Relaxed structures from a DFT study of interstitial H in amorphous In-Ga-Zn oxide (In:Ga:Zn = 3:1:2)

They can include metastable forms and reference structures, such as a clean host or a free molecule. Learned potentials proposed many of the starting structures, and made any amorphous part.

A periodic cell (Ga12HIn36O96Zn24, charge -1), relaxed in r2SCAN:
169
Lattice="13.0138 0 0 0 13.0138 0 0 0 13.0138" pbc="T T T"
O 12.185 2.796 0.048
O 2.14 0.79 0.06
In 8.59 4.344 0.286
O 2.011 7.985 0.302
O 3.356 3.18 0.367
In 5.33 4.254 0.424
O 7.556 0.035 0.462
O 10.791 0.055 0.453
O 4.557 9.645 0.484
O 4.656 12.932 0.517
In 1.634 9.992 0.823
O 9.128 10.756 0.901
Zn 10.475 9.335 1.031
O 6.951 3.1 1.244
Ga 9.208 12.576 1.212
In 1.085 6.433 1.294
Zn 12.114 11.832 1.328
O 12.415 5.114 1.368
Zn 10.761 6.132 1.489
Zn 2.825 12.978 1.648
O 7.301 8.306 1.707
Ga 12.352 3.295 1.821
O 4.601 7.155 1.757
Zn 6.131 12.758 1.849
H 0.398 9.355 1.891
O 9.056 5.237 2.152
In 5.372 9.035 2.231
In 2.716 3.31 2.336
O 10.283 7.776 2.332
Zn 8.134 10.065 2.308
O 2.688 11.181 2.259
O 2.392 5.36 2.535
O 4.792 4.302 2.593
O 11.4 10.4 2.567
O 6.371 10.97 2.641
O 0.792 2.692 2.689
O 10.829 2.79 2.71
O 12.718 12.924 2.84
O 9.233 0.146 2.98
O 3.185 1.315 2.983
Ga 4.619 6.083 3.233
O 0.325 7.083 3.154
In 8.317 7.193 3.17
In 6.262 3.021 3.294
O 6.15 0.865 3.446
In 12.013 8.603 3.469
In 11.07 0.935 3.663
Zn 1.134 1.104 3.851
In 9.68 4.11 3.879
O 6.3 6.556 4.018
O 8.187 9.29 4.113
O 4.535 9.361 4.101
Zn 12.744 11.454 4.189
O 7.984 3.006 4.334
In 2.809 10.72 4.291
In 1.56 6.051 4.436
O 0.688 9.725 4.462
In 8.041 0.812 4.637
In 4.33 0.836 4.718
O 8.897 5.94 4.739
O 3.609 6.526 4.727
In 6.349 10.609 4.741
O 1.515 12.27 4.934
O 11.394 4.758 5.004
O 12.578 1.493 5.149
O 4.957 2.814 5.175
O 11.097 11.773 5.211
O 1.447 4.216 5.304
O 10.917 8.387 5.272
In 9.689 10.209 5.33
O 4.565 11.836 5.301
O 7.994 11.716 5.469
O 2.49 1.604 5.591
O 9.838 1.567 5.559
Zn 7.126 5.897 5.619
Zn 3.132 3.444 5.819
In 4.382 8.12 5.841
In 12.65 3.413 6.018
In 10.428 6.388 6.048
O 1.088 7.281 6.177
Ga 0.984 9.128 6.163
O 2.821 9.667 6.265
O 6.895 0.959 6.411
Ga 1.63 0.271 6.523
O 6.083 9.392 6.467
In 11.219 0.333 6.642
O 6.585 4.611 6.935
In 6.007 2.643 7.104
Zn 9.622 2.705 7.24
O 7.952 6.906 7.159
O 9.193 9.57 7.314
O 9.848 4.673 7.361
Ga 7.54 8.659 7.422
In 4.189 11.191 7.409
O 3.618 4.243 7.478
O 12.825 9.563 7.5
In 7.661 12.347 7.493
O 0.075 12.875 7.451
O 11.575 2.246 7.707
Ga 0.359 6.573 7.689
O 4.586 7.271 7.714
O 2.966 12.814 7.688
O 0.071 4.723 7.769
O 11.557 6.936 7.771
Zn 5.026 5.447 7.879
O 9.628 12.667 7.872
Zn 10.969 8.828 8.001
O 5.912 11.874 8.442
O 1.376 2.217 8.469
In 8.014 5.123 8.513
O 8.181 2.852 8.622
In 0.15 11.232 8.636
O 4.971 1.936 8.749
In 1.975 4.25 8.709
Zn 3.232 7.704 8.937
Zn 3.018 1.278 9.026
In 11.176 5.01 9.017
O 1.67 6.522 9.026
O 3.752 9.864 8.976
Ga 12.697 2.028 9.233
O 7.115 8.919 9.199
O 6.046 4.948 9.572
Zn 10.094 12.336 9.715
Zn 5.444 0.241 9.819
O 9.383 5.721 9.935
O 10.642 8.755 9.935
O 1.712 11.511 9.855
O 11.677 11.331 10.008
Zn 4.98 3.319 10.142
Ga 8.496 2.014 10.242
O 12.02 3.476 10.224
In 5.403 9.393 10.232
O 10.126 1.169 10.268
O 3.043 3.643 10.35
In 8.73 9.415 10.374
O 0.793 8.97 10.537
Ga 2.414 9.906 10.495
O 12.139 6.198 10.583
O 8.723 11.381 10.639
O 7.132 0.811 10.654
O 12.913 0.869 10.678
O 3.644 0.568 10.77
O 3.421 8.294 10.801
Zn 0.88 7.073 10.908
Zn 5.95 6.039 11.086
In 10.352 7.062 11.336
O 5.682 11.198 11.304
In 12.087 9.843 11.36
O 5.892 7.889 11.643
In 1.38 12.658 11.557
Zn 7.391 12.14 11.702
In 11.272 1.367 11.942
O 5.37 2.579 11.962
O 8.678 2.747 11.969
Zn 2.687 4.484 11.997
In 12.264 4.611 12.048
O 8.792 8.232 12.042
O 2.72 10.883 12.145
O 4.285 5.616 12.209
O 1.153 5.584 12.261
Ga 3.792 1.505 12.406
Zn 7.053 1.784 12.662
O 10.336 5.407 12.687
O 11.537 8.414 12.72
Ga 4.466 11.279 12.681
O 6.984 5.558 12.763
In 3.994 7.645 12.762
O 0.11 11.244 12.757
Zn 7.308 7.537 12.968

A periodic cell (Ga12HIn36O96Zn24, charge -1), relaxed in HSE06:
169
Lattice="13.0138 0 0 0 13.0138 0 0 0 13.0138" pbc="T T T"
O 2.154 0.768 0.03
O 12.15 2.829 0.039
In 8.578 4.364 0.291
O 2.034 7.969 0.329
O 3.357 3.164 0.356
In 5.322 4.238 0.422
O 7.567 0.039 0.473
O 10.798 0.065 0.472
O 4.569 9.638 0.488
O 4.659 12.913 0.519
In 1.629 9.973 0.817
O 9.164 10.769 0.981
Zn 10.513 9.354 1.073
O 6.94 3.11 1.245
Ga 9.216 12.589 1.227
In 1.088 6.426 1.296
Zn 12.122 11.842 1.34
O 12.405 5.138 1.36
Zn 10.746 6.151 1.476
Zn 2.837 12.96 1.627
O 7.297 8.304 1.728
Ga 12.344 3.324 1.81
O 4.613 7.161 1.766
H 0.378 9.308 1.839
Zn 6.142 12.749 1.85
O 9.051 5.255 2.154
In 5.366 9.037 2.237
In 2.702 3.299 2.306
Zn 8.116 10.063 2.33
O 2.662 11.164 2.253
O 10.292 7.785 2.354
O 2.373 5.332 2.519
O 0.783 2.687 2.647
O 4.791 4.296 2.587
O 11.466 10.391 2.602
O 10.829 2.825 2.711
O 6.36 10.963 2.662
O 12.679 12.942 2.86
O 9.246 0.178 2.989
O 3.158 1.311 2.964
Ga 4.668 6.08 3.229
O 0.348 7.076 3.161
In 8.326 7.203 3.188
In 6.255 3.012 3.28
O 6.142 0.869 3.445
In 12.037 8.583 3.487
In 11.066 0.989 3.667
Zn 1.108 1.105 3.833
In 9.664 4.13 3.867
O 6.341 6.514 4.007
O 8.189 9.287 4.136
O 4.529 9.368 4.1
Zn 12.703 11.439 4.183
O 7.988 3.007 4.291
In 2.795 10.711 4.284
In 1.597 6.047 4.42
O 0.698 9.717 4.471
In 8.046 0.828 4.628
In 4.298 0.826 4.677
O 3.633 6.542 4.698
O 8.923 5.964 4.761
In 6.334 10.617 4.753
O 1.51 12.26 4.902
O 11.392 4.723 4.991
O 12.571 1.502 5.148
O 4.931 2.789 5.145
O 1.435 4.219 5.28
O 10.938 8.363 5.271
O 11.085 11.72 5.268
O 4.553 11.848 5.297
In 9.681 10.18 5.35
O 7.97 11.726 5.467
O 2.486 1.582 5.59
O 9.844 1.555 5.561
Zn 7.145 5.889 5.637
Zn 3.103 3.427 5.816
In 4.361 8.135 5.84
In 12.656 3.405 6.015
In 10.503 6.361 6.016
O 1.111 7.272 6.168
Ga 0.993 9.119 6.166
O 2.825 9.673 6.262
O 6.958 1.029 6.415
Ga 1.622 0.237 6.492
O 6.062 9.396 6.462
In 11.201 0.315 6.645
O 6.587 4.571 6.931
In 5.937 2.644 7.057
O 7.808 6.892 7.224
Zn 9.642 2.716 7.257
O 9.189 9.509 7.295
O 9.863 4.697 7.351
Ga 7.508 8.662 7.437
In 4.195 11.195 7.416
O 0.067 12.848 7.413
O 3.619 4.242 7.459
O 12.857 9.553 7.516
In 7.658 12.397 7.463
O 11.585 2.225 7.707
Ga 0.386 6.551 7.67
O 4.541 7.26 7.689
O 2.933 12.779 7.679
O 0.091 4.707 7.753
O 11.589 6.92 7.751
Zn 5.042 5.45 7.864
O 9.615 12.656 7.895
Zn 10.984 8.806 8.001
O 5.914 11.932 8.399
O 1.376 2.219 8.498
In 8.014 5.107 8.515
In 0.161 11.237 8.623
O 4.959 1.95 8.722
O 8.251 2.884 8.671
In 1.99 4.237 8.7
Zn 3.229 7.702 8.947
Zn 3.007 1.244 9.013
In 11.173 5.034 9.01
O 1.668 6.509 9.024
O 3.765 9.879 8.991
Ga 12.693 2.049 9.247
O 7.109 9.038 9.198
O 6.044 4.954 9.567
Zn 10.093 12.337 9.74
Zn 5.47 0.283 9.798
O 9.389 5.733 9.911
O 10.627 8.763 9.924
O 1.694 11.503 9.872
O 11.698 11.331 9.99
Zn 4.973 3.322 10.131
O 12.025 3.511 10.206
O 10.143 1.169 10.316
Ga 8.528 2.03 10.271
O 3.049 3.681 10.343
In 5.394 9.386 10.257
In 8.733 9.436 10.375
Ga 2.413 9.905 10.503
O 7.162 0.811 10.646
O 12.114 6.212 10.586
O 0.797 8.967 10.567
O 3.677 0.574 10.75
O 12.924 0.889 10.695
O 3.424 8.299 10.804
O 8.832 11.365 10.796
Zn 0.865 7.062 10.893
Zn 5.947 6.019 11.103
In 10.328 7.072 11.322
In 12.082 9.848 11.34
O 5.699 11.175 11.321
O 5.875 7.877 11.641
In 1.354 12.637 11.566
Zn 7.396 12.146 11.694
In 11.3 1.35 11.968
O 5.369 2.572 11.958
O 8.661 2.773 11.988
Zn 2.682 4.491 12
In 12.239 4.63 12.037
O 8.745 8.201 11.987
O 4.282 5.613 12.237
O 2.724 10.871 12.151
O 1.133 5.578 12.261
Ga 3.797 1.493 12.385
Zn 7.061 1.79 12.669
O 10.318 5.425 12.681
O 11.487 8.452 12.694
Ga 4.469 11.267 12.679
O 6.97 5.555 12.78
In 3.999 7.64 12.771
O 0.108 11.242 12.759
Zn 7.291 7.545 12.978

A periodic cell (Ga12HIn36O96Zn24, charge -1), relaxed in r2SCAN:
169
Lattice="13.0138 0 0 0 13.0138 0 0 0 13.0138" pbc="T T T"
O 12.277 2.763 0.079
O 4.859 9.69 0.218
In 8.661 4.312 0.276
O 1.951 7.962 0.264
O 1.905 0.582 0.407
O 3.332 3.099 0.397
In 5.408 4.27 0.411
O 7.612 12.948 0.476
O 10.873 0.126 0.571
O 4.532 12.906 0.587
H 1.334 1.245 0.847
Zn 10.584 9.135 0.792
In 1.223 9.814 0.75
O 7.022 3.041 1.197
In 1.169 6.303 1.248
O 9.558 10.745 1.268
Zn 12.142 11.823 1.334
Ga 9.278 12.577 1.263
O 12.475 5.066 1.499
Zn 10.823 6.088 1.534
O 4.53 7.311 1.748
O 7.276 8.338 1.725
Zn 2.789 12.481 1.726
O 12.374 9.909 1.845
Zn 6.156 12.76 1.83
Ga 12.436 3.243 1.864
O 9.083 5.264 2.136
In 5.304 9.2 2.136
O 2.666 10.575 2.068
O 10.362 7.803 2.304
Zn 8.157 10.063 2.277
O 0.916 2.363 2.452
In 2.895 3.218 2.523
O 5.08 4.567 2.498
O 2.412 5.245 2.515
O 6.426 11 2.624
O 10.922 2.773 2.793
O 9.217 0.166 3.017
O 0.548 7.236 3.043
O 12.662 12.687 3.064
Ga 4.75 6.24 3.222
In 8.349 7.282 3.203
In 6.183 2.99 3.25
O 6.062 0.843 3.424
In 12.102 8.595 3.461
O 2.691 12.782 3.606
In 11.058 0.895 3.726
Zn 1.093 1.082 3.947
In 9.662 4.123 3.855
O 8.251 9.334 4.116
O 4.618 9.424 4.075
O 7.948 3.019 4.242
O 6.314 6.788 4.151
In 2.841 10.693 4.232
In 1.627 6.058 4.371
O 0.733 9.815 4.457
In 7.979 0.863 4.628
In 4.229 0.732 4.702
O 8.885 5.977 4.736
O 3.656 6.549 4.686
Zn 12.909 11.593 4.715
In 6.375 10.595 4.756
O 11.374 4.812 4.956
O 4.862 2.724 5.131
O 12.547 1.466 5.21
O 1.38 4.206 5.226
O 10.945 8.434 5.188
In 9.675 10.223 5.406
O 4.627 11.813 5.442
O 11.074 11.789 5.365
O 7.984 11.765 5.453
O 2.337 1.521 5.575
O 9.783 1.589 5.557
Zn 3.051 3.399 5.659
Zn 7.143 5.914 5.666
In 4.528 8.108 5.795
In 12.576 3.461 6.009
In 10.43 6.429 6.04
O 1.082 7.241 6.094
Ga 1.099 9.1 6.125
O 2.921 9.599 6.191
O 1.145 11.877 6.245
O 6.882 1.08 6.432
O 6.209 9.319 6.439
In 11.097 0.425 6.76
O 6.589 4.558 6.926
Ga 1.545 0.602 6.986
In 5.758 2.653 7.1
Zn 9.511 2.781 7.168
O 7.932 6.885 7.248
O 9.801 4.729 7.307
O 9.265 9.518 7.331
O 3.711 4.059 7.391
In 4.014 11.312 7.434
In 7.566 12.405 7.43
Ga 7.603 8.655 7.475
O 12.949 9.371 7.509
O 11.475 2.468 7.672
O 0.107 4.753 7.734
Ga 0.354 6.623 7.658
O 4.595 7.236 7.687
Zn 5.023 5.424 7.826
O 11.548 6.932 7.757
O 3.062 0.065 7.914
O 9.499 12.699 7.936
O 12.821 0.287 7.967
Zn 11.044 8.871 8.068
In 0.254 11.278 8.239
O 1.39 2.216 8.399
O 5.876 11.829 8.401
In 8.016 5.098 8.539
In 2.016 4.265 8.603
O 8.275 2.885 8.713
O 5.07 1.889 8.929
In 11.191 4.875 8.95
Zn 3.25 7.729 8.899
O 3.731 9.879 8.935
O 1.727 6.498 8.958
Ga 12.652 1.867 9.18
O 7.173 9.069 9.235
Zn 3.085 1.492 9.306
O 11.639 11.045 9.522
O 6.03 4.956 9.562
Zn 10.123 12.183 9.694
Zn 5.606 0.176 9.779
O 1.588 11.426 9.761
O 10.56 8.626 9.943
O 9.424 5.608 9.97
Ga 8.65 1.961 10.239
Zn 5.092 3.345 10.222
O 11.996 3.348 10.207
In 5.405 9.454 10.213
O 10.23 1.024 10.25
O 3.085 3.594 10.26
Ga 2.391 9.893 10.431
O 12.19 6.065 10.502
O 0.863 8.847 10.503
In 8.721 9.33 10.545
O 7.254 0.787 10.691
O 12.97 0.902 10.794
O 3.519 8.329 10.774
Zn 0.881 6.981 10.886
O 9 11.268 10.998
O 3.337 0.616 11.057
Zn 5.972 6.07 11.061
In 12.121 9.807 11.098
O 5.643 11.407 11.16
In 10.426 6.957 11.306
In 1.39 12.612 11.487
O 6.016 7.902 11.584
Zn 7.471 12.104 11.672
In 11.27 1.387 11.97
O 5.427 2.529 12.006
O 8.891 2.64 12.014
Zn 2.753 4.401 11.963
In 12.311 4.512 11.987
O 2.686 10.876 12.083
O 1.194 5.485 12.227
O 4.301 5.624 12.218
O 8.961 8.198 12.259
O 11.74 8.316 12.509
Ga 3.869 1.503 12.575
O 0.04 11.213 12.582
Ga 4.415 11.316 12.556
Zn 7.177 1.75 12.662
O 10.441 5.35 12.715
O 7.056 5.531 12.709
In 4.006 7.703 12.732
Zn 7.34 7.512 13.007

A periodic cell (Ga12HIn36O96Zn24, charge -1), relaxed in HSE06:
169
Lattice="13.0138 0 0 0 13.0138 0 0 0 13.0138" pbc="T T T"
O 12.223 2.795 0.06
In 8.634 4.342 0.28
O 1.951 7.941 0.302
O 4.836 9.693 0.25
O 1.886 0.57 0.418
O 3.319 3.094 0.393
In 5.385 4.271 0.427
O 7.625 12.956 0.485
O 10.888 0.111 0.575
O 4.531 12.9 0.586
In 1.229 9.797 0.745
Zn 10.636 9.166 0.845
H 1.336 1.238 0.87
O 6.99 3.051 1.206
In 1.175 6.267 1.26
O 9.567 10.758 1.286
Ga 9.288 12.585 1.271
Zn 12.163 11.815 1.358
O 12.463 5.071 1.494
Zn 10.813 6.093 1.513
O 4.555 7.317 1.747
O 7.305 8.337 1.723
Zn 2.786 12.477 1.728
Ga 12.423 3.252 1.846
Zn 6.164 12.755 1.834
O 12.394 9.885 1.861
O 9.084 5.267 2.134
In 5.341 9.187 2.14
O 2.63 10.574 2.064
O 10.377 7.802 2.316
Zn 8.17 10.063 2.294
O 0.887 2.348 2.423
In 2.892 3.164 2.524
O 5.108 4.583 2.507
O 2.393 5.193 2.516
O 6.435 10.992 2.635
O 10.913 2.782 2.78
O 9.229 0.18 3.02
O 0.562 7.203 3.06
O 12.628 12.68 3.094
In 6.155 2.974 3.247
Ga 4.801 6.252 3.218
In 8.364 7.287 3.212
O 6.071 0.834 3.434
In 12.133 8.567 3.472
O 2.669 12.738 3.619
In 11.055 0.927 3.722
In 9.644 4.116 3.835
Zn 1.078 1.08 3.936
O 6.361 6.777 4.135
O 8.267 9.331 4.122
O 4.619 9.439 4.062
O 7.938 3.014 4.205
In 2.828 10.666 4.209
In 1.672 6.046 4.368
O 0.731 9.812 4.466
In 7.986 0.876 4.623
In 4.194 0.73 4.66
O 8.912 5.983 4.739
O 3.683 6.58 4.656
Zn 12.882 11.583 4.742
In 6.361 10.616 4.762
O 11.367 4.76 4.938
O 12.537 1.466 5.203
O 4.861 2.677 5.161
O 1.383 4.212 5.234
O 10.964 8.408 5.179
In 9.671 10.196 5.414
O 11.06 11.747 5.418
O 9.794 1.581 5.543
O 4.64 11.838 5.451
O 7.974 11.765 5.451
O 2.314 1.495 5.575
Zn 3.039 3.364 5.687
Zn 7.163 5.905 5.672
In 4.499 8.135 5.796
In 12.588 3.447 6.002
In 10.495 6.387 5.994
O 1.112 7.255 6.09
Ga 1.096 9.117 6.139
O 2.917 9.622 6.176
O 1.106 11.861 6.277
O 6.191 9.318 6.417
O 6.989 1.135 6.465
In 11.1 0.423 6.751
O 6.591 4.53 6.924
Ga 1.542 0.576 6.991
In 5.767 2.639 7.09
Zn 9.522 2.787 7.175
O 9.806 4.746 7.297
O 7.814 6.868 7.292
O 9.247 9.462 7.311
O 3.699 4.075 7.393
In 4.044 11.327 7.438
In 7.603 12.428 7.412
Ga 7.562 8.645 7.475
O 12.939 9.391 7.514
Ga 0.388 6.594 7.632
O 11.484 2.465 7.652
O 0.126 4.737 7.722
O 11.582 6.903 7.712
O 4.549 7.224 7.655
Zn 5.04 5.425 7.815
O 3.057 0.047 7.916
O 9.522 12.703 7.946
O 12.812 0.296 7.971
Zn 11.047 8.813 8.025
In 0.229 11.289 8.264
O 1.4 2.21 8.398
O 5.908 11.873 8.368
In 8.016 5.094 8.54
In 2.02 4.253 8.603
O 8.316 2.909 8.742
O 5.067 1.902 8.913
In 11.194 4.89 8.934
Zn 3.256 7.715 8.913
O 3.759 9.899 8.942
O 1.723 6.486 8.959
Ga 12.667 1.881 9.17
O 7.155 9.098 9.229
Zn 3.085 1.477 9.306
O 6.03 4.967 9.565
O 11.669 11.113 9.604
Zn 5.663 0.207 9.744
Zn 10.124 12.217 9.718
O 1.58 11.42 9.764
O 9.438 5.625 9.935
O 10.583 8.642 9.905
Zn 5.074 3.356 10.216
O 12.028 3.376 10.17
In 5.404 9.45 10.235
O 10.226 1.05 10.314
Ga 8.658 1.998 10.276
O 3.075 3.614 10.26
Ga 2.397 9.899 10.426
O 12.167 6.08 10.497
O 0.871 8.849 10.531
In 8.747 9.352 10.474
O 7.266 0.804 10.701
O 13 0.914 10.792
O 3.511 8.336 10.774
Zn 0.868 6.97 10.867
O 8.978 11.271 10.975
O 3.305 0.631 11.071
Zn 5.949 6.057 11.085
In 12.131 9.805 11.095
O 5.652 11.387 11.171
In 10.405 6.974 11.283
In 1.397 12.601 11.49
O 5.967 7.9 11.593
Zn 7.47 12.116 11.677
In 11.333 1.339 11.985
O 5.408 2.537 12.006
O 8.825 2.7 12.023
Zn 2.735 4.401 11.97
In 12.277 4.525 11.964
O 8.904 8.18 12.146
O 2.7 10.879 12.07
O 1.163 5.477 12.23
O 4.281 5.626 12.244
O 11.686 8.348 12.489
Ga 3.863 1.508 12.574
O 0.064 11.202 12.605
Ga 4.421 11.312 12.558
Zn 7.162 1.769 12.674
O 10.418 5.371 12.698
O 7.028 5.538 12.729
In 3.996 7.709 12.742
Zn 7.328 7.533 12.986

A periodic cell (Ga12In36O96Zn24), relaxed in r2SCAN:
168
Lattice="13.0138 0 0 0 13.0138 0 0 0 13.0138" pbc="T T T"
O 2.125 0.745 0.103
O 12.244 2.781 0.053
In 8.596 4.312 0.294
O 10.791 0.126 0.437
O 3.35 3.151 0.364
In 5.338 4.22 0.428
O 1.96 8.091 0.55
O 4.68 9.62 0.476
O 7.586 12.942 0.488
O 4.638 12.877 0.571
Zn 10.667 9.213 0.948
In 1.321 10 0.913
O 6.979 3.062 1.248
Zn 12.105 11.906 1.24
Ga 9.253 12.597 1.244
In 1.099 6.377 1.317
O 9.568 10.765 1.329
O 12.419 5.097 1.404
Zn 10.766 6.127 1.5
O 7.364 8.3 1.714
Zn 2.799 12.886 1.669
Ga 12.364 3.272 1.83
O 4.621 7.137 1.784
Zn 6.143 12.706 1.867
O 12.4 9.965 1.981
O 9.062 5.26 2.162
In 5.426 9.001 2.247
In 2.725 3.243 2.335
Zn 8.196 10.033 2.342
O 2.513 11.087 2.273
O 10.354 7.806 2.367
O 2.398 5.29 2.547
O 4.811 4.269 2.584
O 0.792 2.638 2.7
O 10.829 2.789 2.71
O 6.436 10.926 2.661
O 12.632 12.822 2.867
O 9.229 0.184 3
O 3.164 1.24 2.996
Ga 4.65 6.044 3.244
O 0.424 7.111 3.164
In 8.338 7.184 3.203
In 6.279 2.995 3.298
O 6.151 0.837 3.445
In 12.062 8.546 3.547
In 11.062 0.948 3.683
Zn 1.145 1.077 3.87
In 9.683 4.111 3.878
O 6.321 6.531 4.035
O 4.556 9.324 4.108
O 8.195 9.242 4.171
O 8.004 2.988 4.338
In 2.835 10.665 4.306
Zn 12.838 11.472 4.297
In 1.591 6.003 4.444
O 0.696 9.7 4.509
In 4.344 0.797 4.724
In 8.027 0.798 4.65
O 3.639 6.466 4.744
O 8.909 5.929 4.772
In 6.359 10.568 4.766
O 1.566 12.256 4.93
O 11.407 4.723 5.013
O 12.578 1.446 5.146
O 4.946 2.796 5.142
O 11.1 11.672 5.184
O 1.442 4.184 5.337
O 10.924 8.365 5.294
O 4.567 11.791 5.304
In 9.652 10.162 5.434
O 7.988 11.696 5.494
O 9.828 1.499 5.599
O 2.515 1.575 5.617
Zn 7.129 5.86 5.647
Zn 3.139 3.427 5.792
In 4.409 8.065 5.853
In 12.645 3.363 6.035
In 10.446 6.335 6.078
O 1.088 7.217 6.18
Ga 1.015 9.062 6.196
O 2.845 9.611 6.279
O 6.827 0.956 6.393
Ga 1.655 0.247 6.54
O 6.076 9.36 6.503
In 11.193 0.252 6.658
O 6.58 4.563 6.953
In 5.906 2.626 7.115
O 7.901 6.858 7.216
Zn 9.614 2.654 7.263
O 9.846 4.621 7.373
O 9.195 9.487 7.374
In 4.196 11.115 7.436
O 0.076 12.807 7.398
O 3.685 4.132 7.486
Ga 7.521 8.614 7.475
O 12.851 9.507 7.514
In 7.612 12.378 7.49
O 11.581 2.182 7.712
Ga 0.366 6.5 7.694
O 4.572 7.228 7.738
O 2.961 12.737 7.71
O 0.077 4.648 7.797
O 11.57 6.88 7.784
Zn 5.031 5.418 7.908
O 9.595 12.576 7.89
Zn 11.004 8.784 8.025
O 1.391 2.154 8.48
In 7.999 5.058 8.539
O 5.902 11.837 8.463
O 8.179 2.804 8.646
In 0.209 11.194 8.617
In 2.013 4.186 8.695
O 4.966 1.863 8.795
Zn 3.028 1.21 9.04
In 11.172 4.919 9.029
O 1.691 6.459 9.016
Zn 3.23 7.684 8.976
O 3.749 9.792 9.023
Ga 12.706 1.971 9.235
O 7.113 8.956 9.244
O 6.027 4.902 9.609
Zn 10.065 12.272 9.747
Zn 5.423 0.167 9.876
O 10.614 8.669 9.934
O 11.643 11.223 9.874
O 1.736 11.463 9.873
O 9.38 5.631 9.959
O 10.116 1.114 10.243
Zn 4.985 3.258 10.176
Ga 8.494 1.966 10.258
O 11.991 3.384 10.267
In 5.39 9.362 10.293
O 3.054 3.634 10.369
In 8.735 9.38 10.414
O 0.785 8.921 10.505
O 12.142 6.111 10.559
Ga 2.398 9.863 10.564
O 7.144 0.742 10.666
O 12.902 0.795 10.663
O 3.609 0.531 10.816
Zn 0.851 7.031 10.856
O 3.372 8.236 10.875
O 8.91 11.297 10.948
Zn 5.892 6.015 11.11
In 10.342 6.987 11.319
In 12.059 9.791 11.274
O 5.644 11.214 11.3
In 1.414 12.642 11.551
O 5.886 7.857 11.67
Zn 7.387 12.084 11.692
In 11.266 1.423 11.898
O 5.384 2.513 11.998
O 8.712 2.681 11.996
Zn 2.692 4.487 12.004
In 12.289 4.594 12.065
O 8.839 8.21 12.108
O 2.683 10.826 12.211
O 1.171 5.623 12.281
O 4.26 5.632 12.285
Ga 3.781 1.467 12.452
O 11.642 8.28 12.617
Zn 7.081 1.722 12.697
O 10.351 5.367 12.711
O 0.062 11.231 12.657
Ga 4.427 11.241 12.703
O 6.986 5.519 12.764
In 3.939 7.675 12.839
Zn 7.316 7.495 12.975
